Relaxed structures: TiAl(101) on ZrO2(110) (polar orthorhombic hafnia structure)

The metal film is strained to fit the substrate, and the learned potential PET-MAD placed it. DFT then relaxed the substrate's upper half and the film's two nearest planes, with the rest of the film rigid.

The substrate's slab alone (48 O and 24 Zr atoms), relaxed in r2SCAN+rVV10:
72
Lattice="0 5.0843 0 -14.6153 0 0 0 0 29.6434" pbc="T T F"
O -9.794 1.207 5.5
O -2.486 1.207 5.5
O -14.202 3.432 5.522
O -6.895 3.432 5.522
O -9.684 3.839 5.686
O -2.376 3.839 5.686
Zr -11.385 0.017 5.941
Zr -4.077 0.017 5.941
O -13.302 0.846 6.035
O -5.995 0.846 6.035
Zr -8.015 5.009 5.969
Zr -0.707 5.009 5.969
O -11.787 3.279 6.818
O -4.48 3.279 6.818
Zr -9.81 2.534 7.251
Zr -2.503 2.534 7.251
Zr -13.64 2.565 7.267
Zr -6.332 2.565 7.267
O -8.114 1.271 7.598
O -0.806 1.271 7.598
O -10.989 0.742 7.717
O -3.681 0.742 7.717
O -8.056 3.832 7.718
O -0.748 3.832 7.718
O -13.272 1.263 9.092
O -5.965 1.263 9.092
O -10.411 3.255 9.13
O -3.103 3.255 9.13
O -13.171 3.813 9.201
O -5.863 3.813 9.201
Zr -7.686 0.022 9.422
Zr -0.378 0.022 9.422
Zr -11.505 5.067 9.591
Zr -4.197 5.067 9.591
O -9.514 0.711 10.001
O -2.206 0.711 10.001
O -7.998 3.253 10.467
O -0.691 3.253 10.467
Zr -13.325 2.525 10.867
Zr -6.017 2.525 10.867
Zr -9.836 2.566 11.035
Zr -2.528 2.566 11.035
O -14.42 0.713 11.326
O -7.113 0.713 11.326
O -11.659 1.271 11.256
O -4.351 1.271 11.256
O -11.557 3.806 11.364
O -4.25 3.806 11.364
O -9.466 1.292 12.739
O -2.158 1.292 12.739
O -13.837 3.287 12.742
O -6.529 3.287 12.742
O -9.408 3.815 12.859
O -2.101 3.815 12.859
Zr -11.189 0.025 13.191
Zr -3.882 0.025 13.191
Zr -7.71 5.077 13.206
Zr -0.402 5.077 13.206
O -13.042 0.739 13.638
O -5.734 0.739 13.638
O -11.525 3.392 14.424
O -4.218 3.392 14.424
Zr -9.507 2.47 14.488
Zr -2.199 2.47 14.488
Zr -13.443 2.56 14.518
Zr -6.135 2.56 14.518
O -7.838 1.299 14.771
O -0.53 1.299 14.771
O -10.629 0.894 14.935
O -3.321 0.894 14.935
O -7.727 3.751 14.958
O -0.42 3.751 14.958

The strained film alone (20 Al and 20 Ti atoms), relaxed in r2SCAN+rVV10:
40
Lattice="0 5.0843 0 -14.6153 0 0 0 0 29.6434" pbc="T T F"
Al -11.934 1.972 17.202
Al -9.011 1.972 17.202
Al -6.088 1.972 17.202
Al -3.165 1.972 17.202
Al -0.242 1.972 17.202
Ti -13.396 4.494 17.312
Ti -10.473 4.494 17.312
Ti -7.55 4.494 17.312
Ti -4.627 4.494 17.312
Ti -1.703 4.494 17.312
Ti -13.396 0.995 19.512
Ti -10.473 0.995 19.512
Ti -7.55 0.995 19.512
Ti -4.627 0.995 19.512
Ti -1.704 0.995 19.512
Al -11.934 3.538 19.498
Al -9.011 3.538 19.498
Al -6.088 3.538 19.498
Al -3.165 3.538 19.498
Al -0.241 3.538 19.498
Al -11.934 0.06 21.771
Al -9.011 0.06 21.771
Al -6.088 0.06 21.771
Al -3.165 0.06 21.771
Al -0.242 0.06 21.771
Ti -13.395 2.602 21.771
Ti -10.472 2.602 21.771
Ti -7.549 2.602 21.771
Ti -4.626 2.602 21.771
Ti -1.703 2.602 21.771
Al -11.934 1.705 24.079
Al -9.011 1.705 24.079
Al -6.088 1.705 24.079
Al -3.165 1.705 24.079
Al -0.242 1.705 24.079
Ti -13.395 4.248 24.079
Ti -10.472 4.248 24.079
Ti -7.549 4.248 24.079
Ti -4.626 4.248 24.079
Ti -1.703 4.248 24.079
